Relaxed surfaces of Rh2Pd2O8Cs (P42/m)

Miller indices refer to the conventional cell with roughly a = 10.1 Å, c = 3.1 Å. A slab's termination, or an adsorbate's site, needn't be the most stable one. Unless it was free, the lattice is the bulk crystal's, which may come from another functional.

A (100) slab (4 Cs, 32 O, 8 Pd and 8 Rh atoms, net moment 3.7 μB), relaxed in r2SCAN with the first 28 atoms held:
52
Lattice="3.1513 0 0 0 10.117 0 0 0 36.1512" pbc="T T F"
O 0 1.604 12.798
Cs 0 5.059 13.249
O 0 8.513 13.699
Rh 0 1.662 14.747
O 1.576 2.966 14.786
O 1.576 0.45 14.853
Rh 1.576 8.619 14.91
O 1.576 6.635 15.297
O 0 8.58 16.215
O 0 4.596 16.567
Pd 0 6.584 16.616
O 0 2.049 16.731
Pd 1.576 3.368 16.781
O 1.576 6.798 17.844
Cs 1.576 0 18.307
O 1.576 3.319 18.77
Pd 1.576 6.749 19.833
O 0 8.068 19.883
Pd 0 3.533 19.998
O 0 5.521 20.047
O 0 1.537 20.399
O 1.576 3.482 21.317
Rh 1.576 1.498 21.704
O 1.576 7.151 21.828
O 1.576 9.667 21.762
Rh 0 8.455 21.867
O 0 1.604 22.915
Cs 0 5.059 23.366
Cs 1.576 0.039 8.389
O 1.576 3.147 8.592
O 0 5.368 9.351
Pd 1.576 6.567 9.659
Pd 0 3.423 9.796
O 0 7.933 9.761
O 0 1.457 10.302
O 1.576 3.463 11.147
Rh 1.576 1.485 11.598
O 1.576 9.632 11.616
Rh 0 8.412 11.743
O 1.576 7.158 11.805
O 0 8.55 23.816
O 1.576 2.957 24.781
Rh 0 1.689 24.867
O 1.576 0.485 24.981
Rh 1.576 8.65 25.038
O 1.576 6.668 25.45
O 0 8.621 26.299
O 0 2.212 26.766
Pd 0 6.662 26.79
Pd 1.576 3.513 26.896
O 0 4.704 27.195
O 1.576 6.798 27.965

A (301) slab (10 Cs, 80 O, 20 Pd and 20 Rh atoms, net moment 9.3 μB), relaxed in r2SCAN:
130
Lattice="10.117 0 0 0 13.8468 0 0 0 27.6738" pbc="T T F"
Cs 4.812 4.029 8.303
Cs 9.696 11.068 8.297
O 0.161 7.222 8.768
O 5.341 0.302 8.873
O 3.986 11.737 8.909
O 1.475 0.009 9.048
O 8.929 4.751 9.004
O 6.731 6.884 8.969
Pd 5.968 12.322 9.014
Rh 0.76 5.425 9.108
O 4.556 8.965 9.154
O 1.953 9.391 9.151
Pd 3.468 13.694 9.228
O 9.627 2.099 9.303
O 6.997 2.433 9.274
O 7.648 13.301 9.296
O 2.407 6.434 9.397
Rh 8.531 6.7 9.414
Pd 6.432 8.861 9.377
Rh 1.328 1.872 9.472
O 3.329 1.815 9.562
O 1.645 3.828 9.577
O 8.432 8.693 9.655
O 6.807 10.747 9.701
Rh 8.423 3.234 10.237
Rh 1.56 7.926 10.212
Pd 3.455 10.24 10.18
Pd 6.637 0.818 10.335
Cs 4.862 6.338 11.217
O 8.61 6.796 11.318
Cs 9.924 13.174 11.316
O 3.38 13.774 11.311
O 1.512 2.14 11.406
O 7.143 4.3 11.433
O 2.112 11.251 11.44
O 5.47 2.028 11.459
O 2.94 8.728 11.481
O 0.453 8.845 11.494
O 7.997 1.767 11.608
Pd 3.527 1.893 11.597
O 9.639 4.137 11.572
Rh 1.473 4.206 11.584
O 6.675 8.986 11.601
O 4.632 10.992 11.634
Rh 8.618 8.764 11.66
Pd 6.601 11.013 11.663
O 3.444 3.914 11.806
O 1.49 6.173 11.812
O 6.686 13.037 11.823
O 8.578 10.738 11.888
Rh 8.433 5.329 12.593
Pd 3.416 12.279 12.588
Rh 1.688 9.759 12.739
Pd 6.708 2.825 12.768
O 3.383 2.034 13.585
O 1.52 4.304 13.6
O 5.493 4.087 13.745
O 7.133 6.413 13.746
O 8.639 8.911 13.653
O 6.668 11.182 13.705
O 2.086 13.315 13.743
Cs 0 1.683 13.837
Rh 1.45 6.339 13.75
O 9.634 6.302 13.847
Cs 5.059 8.606 13.837
O 0.483 10.911 13.826
Pd 6.589 13.195 13.817
O 8.031 3.897 13.931
Pd 3.528 4.018 13.857
O 2.984 10.8 13.928
Rh 8.667 10.874 13.923
O 4.624 13.126 13.929
O 3.449 6.031 13.968
O 1.478 8.302 14.021
O 6.734 1.332 14.088
O 8.597 12.909 14.074
Pd 3.409 0.541 14.906
Rh 8.429 7.453 14.935
Pd 6.701 4.934 15.085
Rh 1.684 11.883 15.081
O 1.539 6.475 15.786
O 3.431 4.176 15.851
O 8.627 11.04 15.862
O 6.673 13.299 15.867
Pd 3.516 6.2 16.01
O 5.485 6.221 16.04
Rh 1.499 8.449 16.013
Pd 6.59 1.473 16.077
O 2.12 1.599 16.066
O 3.442 8.227 16.073
Rh 8.644 13.007 16.09
O 0.478 13.076 16.102
O 4.647 1.338 16.214
O 8.005 5.962 16.234
O 9.664 8.367 16.18
O 7.177 8.485 16.193
O 2.974 12.913 16.241
O 8.605 1.226 16.268
O 6.737 3.439 16.362
Cs 0.193 4.039 16.358
O 1.507 10.417 16.356
Cs 5.255 10.874 16.457
Pd 3.48 2.548 17.338
Rh 1.694 0.133 17.437
Pd 6.662 6.973 17.494
Rh 8.557 9.287 17.462
O 3.31 6.465 17.972
O 1.685 8.519 18.019
O 6.788 1.551 18.112
O 8.472 13.385 18.097
Rh 8.789 1.494 18.201
Pd 3.685 8.352 18.297
Rh 1.586 10.513 18.26
O 7.71 10.779 18.276
O 3.12 0.933 18.399
O 0.49 1.267 18.37
Pd 6.649 3.519 18.446
O 2.469 3.912 18.378
O 8.164 7.822 18.523
O 5.561 8.248 18.52
O 8.642 3.357 18.626
Rh 9.357 11.788 18.566
Pd 4.149 4.891 18.659
O 3.386 10.329 18.704
O 1.188 12.462 18.67
O 4.777 3.064 18.801
O 6.131 5.475 18.765
O 9.956 9.99 18.906
Cs 0.421 6.145 19.376
Cs 5.305 13.184 19.37

A (130) slab (8 Cs, 64 O, 16 Pd and 16 Rh atoms, net moment 8.4 μB), relaxed in r2SCAN:
104
Lattice="3.1513 0 0 0 31.9929 0 0 0 29.3993" pbc="T T F"
O 1.576 23.781 8.13
O 0 7.833 8.186
O 1.576 5.587 9.115
O 0 0.886 9.216
O 1.576 17.012 9.202
O 0 21.55 9.226
Rh 1.576 7.578 9.3
Pd 0 23.573 9.301
O 0 25.564 9.503
Pd 1.576 2.062 9.635
O 0 3.296 9.634
Rh 0 18.118 9.711
O 1.576 9.521 9.764
Cs 0 14.536 9.941
Cs 1.576 30.469 9.922
O 1.576 19.289 10.01
Pd 1.576 26.587 10.175
Pd 0 5.134 10.324
Rh 0 10.611 10.25
Rh 1.576 21.185 10.441
O 0 7.164 10.569
O 1.576 11.893 10.622
O 1.576 23.198 10.582
O 0 27.825 10.706
O 1.576 1.43 11.516
O 0 17.357 11.468
O 1.576 4.929 11.567
O 0 20.923 11.633
O 0 10.468 12.187
O 1.576 15.239 12.395
O 1.576 26.45 12.402
O 0 31.173 12.397
Pd 0 1.173 12.727
Pd 1.576 11.708 12.672
Rh 1.576 17.241 12.692
Rh 0 27.668 12.714
O 0 12.935 12.857
O 1.576 28.861 12.934
Cs 1.576 7.957 13.005
Cs 0 23.979 13.021
O 1.576 19.123 13.183
O 0 3.044 13.369
Pd 1.576 4.288 13.46
Rh 0 20.307 13.479
Pd 0 14.77 13.624
Rh 1.576 30.683 13.612
O 1.576 0.682 13.949
O 0 5.536 13.899
O 0 16.793 13.925
O 1.576 21.529 13.923
O 1.576 11.046 14.548
O 0 27.257 14.633
O 0 30.33 14.767
O 1.576 14.549 14.851
O 1.576 4.066 15.476
O 0 8.802 15.474
O 0 20.058 15.501
O 1.576 24.912 15.45
Pd 0 10.825 15.776
Rh 1.576 26.905 15.788
Rh 0 5.287 15.921
Pd 1.576 21.306 15.939
O 0 22.551 16.03
O 1.576 6.472 16.216
Cs 0 1.615 16.379
Cs 1.576 17.638 16.395
O 0 12.659 16.542
O 1.576 28.726 16.465
Rh 1.576 8.353 16.708
Pd 1.576 13.886 16.727
Pd 0 24.421 16.672
Rh 0 29.919 16.685
O 1.576 10.355 17.004
O 0 26.415 17.003
O 1.576 31.138 16.997
O 0 15.126 17.213
O 0 4.672 17.766
O 1.576 20.665 17.833
O 0 8.238 17.931
O 1.576 24.164 17.883
O 0 29.762 18.694
O 1.576 2.396 18.817
O 1.576 13.702 18.777
O 0 18.43 18.83
Rh 1.576 4.41 18.959
Rh 0 14.983 19.149
Pd 0 20.461 19.075
Pd 1.576 31 19.224
O 1.576 6.305 19.389
Cs 0 11.058 19.458
Cs 1.576 27.118 19.477
O 1.576 16.073 19.635
Rh 0 7.476 19.689
O 0 22.299 19.765
Pd 1.576 23.532 19.764
O 0 0.031 19.896
Pd 0 2.022 20.099
Rh 1.576 18.016 20.099
O 0 4.044 20.174
O 1.576 8.582 20.197
O 0 24.709 20.183
O 1.576 20.007 20.284
O 0 17.761 21.213
O 1.576 1.813 21.269

A (120) slab (6 Cs, 48 O, 12 Pd and 12 Rh atoms, net moment 6.5 μB), relaxed in r2SCAN with the first 37 atoms held:
78
Lattice="3.1513 0 0 0 22.6224 0 0 0 30.8319" pbc="T T F"
O 1.576 17.783 12.527
O 1.576 2.559 12.714
O 1.576 9.548 12.79
O 0 15.396 12.857
Rh 0 18.914 12.975
Cs 0 0 13.154
Rh 0 3.708 13.333
O 0 7.226 13.45
O 1.576 13.074 13.518
O 1.576 20.064 13.593
O 1.576 4.839 13.78
Pd 0 9.19 13.984
Rh 1.576 6.608 14.6
O 0 10.947 14.917
O 0 18.373 14.923
O 0 2.888 15.101
O 1.576 8.556 15.141
Pd 1.576 12.141 15.275
Cs 1.576 15.836 15.416
Pd 1.576 19.53 15.557
O 1.576 0.493 15.691
O 0 6.16 15.731
O 0 13.298 15.909
O 0 20.724 15.915
Rh 1.576 2.441 16.232
Pd 0 22.481 16.848
O 1.576 4.21 17.052
O 1.576 11.608 17.239
O 1.576 18.597 17.314
O 0 1.823 17.382
Rh 0 5.341 17.499
Cs 0 9.049 17.678
Rh 0 12.757 17.857
O 0 16.275 17.975
O 1.576 22.123 18.042
O 1.576 6.49 18.117
O 1.576 13.888 18.304
O 1.576 16.42 8.23
O 1.576 0.604 8.261
Rh 0 17.335 8.913
O 0 20.862 8.994
O 1.576 18.513 9.322
Pd 0 0.217 9.383
O 0 2.177 9.832
Rh 1.576 20.287 10.121
O 0 9.448 10.45
Pd 1.576 3.104 10.635
O 0 16.459 10.596
O 1.576 22.259 10.593
Cs 1.576 6.943 10.881
Pd 1.576 10.531 11.071
O 1.576 14.087 11.168
O 0 19.803 11.238
O 0 11.742 11.307
O 0 4.244 11.37
Rh 1.576 16.008 11.71
Pd 0 13.433 12.296
Pd 0 18.248 18.532
Rh 1.576 15.656 19.114
O 0 4.805 19.463
O 0 11.835 19.571
O 0 19.924 19.588
O 1.576 17.606 19.69
Pd 1.576 21.162 19.825
Cs 1.576 2.118 19.913
Pd 1.576 5.943 20.201
O 1.576 9.393 20.249
O 0 15.35 20.316
O 0 22.227 20.48
Rh 1.576 11.364 20.699
O 0 6.864 21.014
O 1.576 13.171 21.415
Pd 0 8.822 21.464
O 0 10.809 21.839
Rh 0 14.268 21.906
Cs 0 17.712 22.17
O 1.576 8.445 22.592
O 1.576 15.295 22.592

A (100) slab (8 Cs, 64 O, 16 Pd and 16 Rh atoms, net moment 7.6 μB), relaxed in r2SCAN:
104
Lattice="6.3027 0 0 0 10.117 0 0 0 36.6141" pbc="T T F"
Cs 1.576 0.075 8.219
O 1.576 3.205 8.628
O 4.727 3.235 8.634
O 3.153 5.372 9.416
O 6.301 5.372 9.416
Pd 1.576 6.556 9.736
Pd 4.727 6.567 9.725
Pd 3.155 3.42 9.825
Pd 6.299 3.42 9.825
O 0.007 7.892 9.848
O 3.144 7.892 9.848
O 0.001 1.454 10.32
O 3.151 1.454 10.32
O 1.576 3.43 11.168
O 4.727 3.426 11.175
Rh 1.576 1.462 11.604
Rh 4.727 1.45 11.595
O 1.576 9.621 11.634
O 4.727 9.617 11.646
Rh 3.152 8.414 11.776
Rh 6.302 8.414 11.776
O 1.576 7.158 11.874
O 4.727 7.155 11.866
O 3.154 1.56 12.815
O 6.3 1.56 12.815
Cs 0 5.007 13.205
Cs 3.151 5.007 13.205
O 3.152 8.58 13.727
O 6.302 8.58 13.727
Rh 0 1.658 14.762
Rh 3.152 1.658 14.762
O 1.576 2.962 14.793
O 4.727 2.962 14.794
O 1.576 0.452 14.892
O 4.727 0.452 14.893
Rh 1.576 8.624 14.931
Rh 4.727 8.625 14.931
O 1.576 6.634 15.292
O 4.727 6.634 15.292
O 0 8.568 16.235
O 3.151 8.568 16.235
O 0 4.593 16.551
O 3.151 4.593 16.551
Pd 0 6.575 16.611
Pd 3.151 6.575 16.611
O 0 2.059 16.747
O 3.151 2.059 16.747
Pd 1.576 3.372 16.784
Pd 4.727 3.372 16.785
O 1.576 6.777 17.84
O 4.727 6.778 17.84
Cs 1.576 0 18.307
Cs 4.727 0 18.307
O 1.576 3.339 18.774
O 4.727 3.34 18.774
Pd 1.576 6.746 19.83
Pd 4.727 6.745 19.83
O 0 8.058 19.867
O 3.152 8.058 19.867
Pd 0 3.542 20.004
Pd 3.151 3.542 20.004
O 0 5.524 20.063
O 3.151 5.524 20.063
O 0 1.549 20.379
O 3.152 1.549 20.379
O 1.576 3.483 21.322
O 4.727 3.484 21.322
Rh 1.576 1.492 21.683
Rh 4.727 1.493 21.683
O 1.576 9.665 21.721
O 4.727 9.665 21.722
O 1.576 7.155 21.82
O 4.727 7.155 21.822
Rh 0 8.459 21.852
Rh 3.151 8.459 21.852
O 0.001 1.538 22.888
O 3.151 1.538 22.888
Cs 0 5.11 23.409
Cs 3.151 5.11 23.409
O 0.003 8.557 23.799
O 3.149 8.557 23.799
O 1.576 2.962 24.748
O 4.727 2.959 24.74
Rh 0.001 1.703 24.839
Rh 3.15 1.703 24.839
O 1.576 0.5 24.969
O 4.727 0.496 24.98
Rh 1.576 8.667 25.019
Rh 4.727 8.655 25.01
O 1.576 6.691 25.439
O 4.727 6.687 25.446
O -0.001 8.663 26.295
O 3.152 8.663 26.295
O 3.159 2.225 26.766
O 6.295 2.225 26.766
Pd 0.004 6.697 26.789
Pd 3.147 6.697 26.789
Pd 1.576 3.55 26.889
Pd 4.727 3.561 26.878
O 0.002 4.745 27.198
O 3.15 4.745 27.198
O 1.576 6.882 27.98
O 4.727 6.912 27.986
Cs 4.727 10.042 28.395

A (100) slab with O added as an adsorbate (4 Cs, 33 O, 8 Pd and 8 Rh atoms, net moment 1.8 μB), relaxed in RPBE with the first 37 atoms held:
53
Lattice="6.4 0 0 0 10.3751 0 0 0 26.7551" pbc="T T F"
Cs 1.6 0.112 6.876
O 1.6 3.291 7.372
O 4.8 3.318 7.38
O 3.202 5.501 8.185
O 6.398 5.501 8.185
Pd 1.6 6.693 8.55
Pd 4.8 6.704 8.535
Pd 3.204 3.495 8.594
Pd 6.396 3.495 8.594
O 0.007 8.047 8.681
O 3.193 8.047 8.681
O 0.003 1.489 9.096
O 3.197 1.489 9.096
O 1.6 3.475 9.963
O 4.8 3.469 9.97
Rh 1.6 1.477 10.403
Rh 4.8 1.463 10.393
O 1.6 9.856 10.434
O 4.8 9.851 10.445
Rh 3.201 8.641 10.633
Rh 6.399 8.641 10.633
O 4.8 7.383 10.746
O 1.6 7.387 10.752
O 3.203 1.538 11.625
O 6.397 1.538 11.625
Cs 0 5.188 12.128
Cs 3.2 5.188 12.128
O 0.003 8.837 12.63
O 3.197 8.837 12.63
O 1.6 2.992 13.509
O 4.8 2.989 13.504
Rh 0.001 1.734 13.622
Rh 3.199 1.734 13.622
O 1.6 0.524 13.811
O 4.8 0.519 13.821
Rh 1.6 8.912 13.863
Rh 4.8 8.899 13.852
O 4.8 6.963 14.144
O 1.6 6.931 14.203
O 3.25 4.812 15.159
O 6.349 4.812 15.158
O 0.006 8.843 15.2
O 3.194 8.843 15.201
Pd 3.229 6.755 15.503
Pd 6.371 6.755 15.503
O 0.018 2.294 15.637
O 3.181 2.294 15.637
Pd 4.8 3.606 15.603
Pd 1.6 3.698 15.552
O 4.8 6.728 16.743
O 1.6 6.288 16.869
O 1.599 4.99 17.295
Cs 4.8 10.35 17.266

A (100) slab with Cl added as an adsorbate (1 Cl, 4 Cs, 32 O, 8 Pd and 8 Rh atoms, net moment 2.4 μB), relaxed in RPBE with the first 37 atoms held:
53
Lattice="6.4 0 0 0 10.3751 0 0 0 26.7551" pbc="T T F"
Cs 1.6 0.112 6.876
O 1.6 3.291 7.372
O 4.8 3.318 7.38
O 3.202 5.501 8.185
O 6.398 5.501 8.185
Pd 1.6 6.693 8.55
Pd 4.8 6.704 8.535
Pd 3.204 3.495 8.594
Pd 6.396 3.495 8.594
O 0.007 8.047 8.681
O 3.193 8.047 8.681
O 0.003 1.489 9.096
O 3.197 1.489 9.096
O 1.6 3.475 9.963
O 4.8 3.469 9.97
Rh 1.6 1.477 10.403
Rh 4.8 1.463 10.393
O 1.6 9.856 10.434
O 4.8 9.851 10.445
Rh 3.201 8.641 10.633
Rh 6.399 8.641 10.633
O 4.8 7.383 10.746
O 1.6 7.387 10.752
O 3.203 1.538 11.625
O 6.397 1.538 11.625
Cs 0 5.188 12.128
Cs 3.2 5.188 12.128
O 0.003 8.837 12.63
O 3.197 8.837 12.63
O 1.6 2.992 13.509
O 4.8 2.989 13.504
Rh 0.001 1.734 13.622
Rh 3.199 1.734 13.622
O 1.6 0.524 13.811
O 4.8 0.519 13.821
Rh 1.6 8.912 13.863
Rh 4.8 8.899 13.852
O 1.6 6.93 14.207
O 4.8 6.925 14.21
O 3.201 8.858 15.17
O 6.399 8.858 15.17
O 0.002 4.803 15.369
O 3.198 4.803 15.369
O 0.001 2.225 15.594
O 3.199 2.225 15.594
Pd 4.8 3.551 15.631
Pd 0 6.819 15.563
Pd 3.2 6.819 15.563
Pd 1.6 3.582 15.657
O 1.6 6.849 16.782
O 4.8 6.926 16.783
Cs 4.8 10.267 17.508
Cl 4.8 3.63 17.957

A (100) slab with Cl added as an adsorbate (1 Cl, 4 Cs, 32 O, 8 Pd and 8 Rh atoms, net moment 2.4 μB), relaxed in RPBE with the first 37 atoms held:
53
Lattice="6.4 0 0 0 10.3751 0 0 0 26.7551" pbc="T T F"
Cs 1.6 0.112 6.876
O 1.6 3.291 7.372
O 4.8 3.318 7.38
O 3.202 5.501 8.185
O 6.398 5.501 8.185
Pd 1.6 6.693 8.55
Pd 4.8 6.704 8.535
Pd 3.204 3.495 8.594
Pd 6.396 3.495 8.594
O 0.007 8.047 8.681
O 3.193 8.047 8.681
O 0.003 1.489 9.096
O 3.197 1.489 9.096
O 1.6 3.475 9.963
O 4.8 3.469 9.97
Rh 1.6 1.477 10.403
Rh 4.8 1.463 10.393
O 1.6 9.856 10.434
O 4.8 9.851 10.445
Rh 3.201 8.641 10.633
Rh 6.399 8.641 10.633
O 4.8 7.383 10.746
O 1.6 7.387 10.752
O 3.203 1.538 11.625
O 6.397 1.538 11.625
Cs 0 5.188 12.128
Cs 3.2 5.188 12.128
O 0.003 8.837 12.63
O 3.197 8.837 12.63
O 1.6 2.992 13.509
O 4.8 2.989 13.504
Rh 0.001 1.734 13.622
Rh 3.199 1.734 13.622
O 1.6 0.524 13.811
O 4.8 0.519 13.821
Rh 1.6 8.912 13.863
Rh 4.8 8.899 13.852
O 1.6 6.932 14.205
O 4.8 6.922 14.216
O 3.207 8.859 15.17
O 6.393 8.859 15.17
O 0.006 4.804 15.375
O 3.193 4.804 15.375
O 3.215 2.227 15.594
O 6.385 2.227 15.594
Pd 1.6 3.54 15.645
Pd 4.8 3.595 15.647
Pd 0.007 6.821 15.566
Pd 3.193 6.821 15.566
O 1.6 6.905 16.779
O 4.8 6.893 16.794
Cs 4.799 10.248 17.486
Cl 1.6 3.617 17.963

A (100) slab (4 Cs, 32 O, 8 Pd and 8 Rh atoms, net moment 0.8 μB), relaxed in RPBE with the first 37 atoms held:
52
Lattice="6.4 0 0 0 10.3751 0 0 0 26.7551" pbc="T T F"
Cs 1.6 0.112 6.876
O 1.6 3.291 7.372
O 4.8 3.318 7.38
O 3.202 5.501 8.185
O 6.398 5.501 8.185
Pd 1.6 6.693 8.55
Pd 4.8 6.704 8.535
Pd 3.204 3.495 8.594
Pd 6.396 3.495 8.594
O 0.007 8.047 8.681
O 3.193 8.047 8.681
O 0.003 1.489 9.096
O 3.197 1.489 9.096
O 1.6 3.475 9.963
O 4.8 3.469 9.97
Rh 1.6 1.477 10.403
Rh 4.8 1.463 10.393
O 1.6 9.856 10.434
O 4.8 9.851 10.445
Rh 3.201 8.641 10.633
Rh 6.399 8.641 10.633
O 4.8 7.383 10.746
O 1.6 7.387 10.752
O 3.203 1.538 11.625
O 6.397 1.538 11.625
Cs 0 5.188 12.128
Cs 3.2 5.188 12.128
O 0.003 8.837 12.63
O 3.197 8.837 12.63
O 1.6 2.992 13.509
O 4.8 2.989 13.504
Rh 0.001 1.734 13.622
Rh 3.199 1.734 13.622
O 1.6 0.524 13.811
O 4.8 0.519 13.821
Rh 1.6 8.912 13.863
Rh 4.8 8.899 13.852
O 1.6 6.906 14.285
O 4.8 6.9 14.292
O 3.203 8.886 15.159
O 6.397 8.886 15.159
O 3.207 2.328 15.574
O 6.393 2.328 15.574
Pd 1.6 3.671 15.719
Pd 4.8 3.683 15.706
Pd 0.004 6.879 15.661
Pd 3.196 6.879 15.661
O 0.002 4.874 16.071
O 3.198 4.874 16.071
O 1.6 7.057 16.875
O 4.8 7.083 16.883
Cs 4.8 10.261 17.379
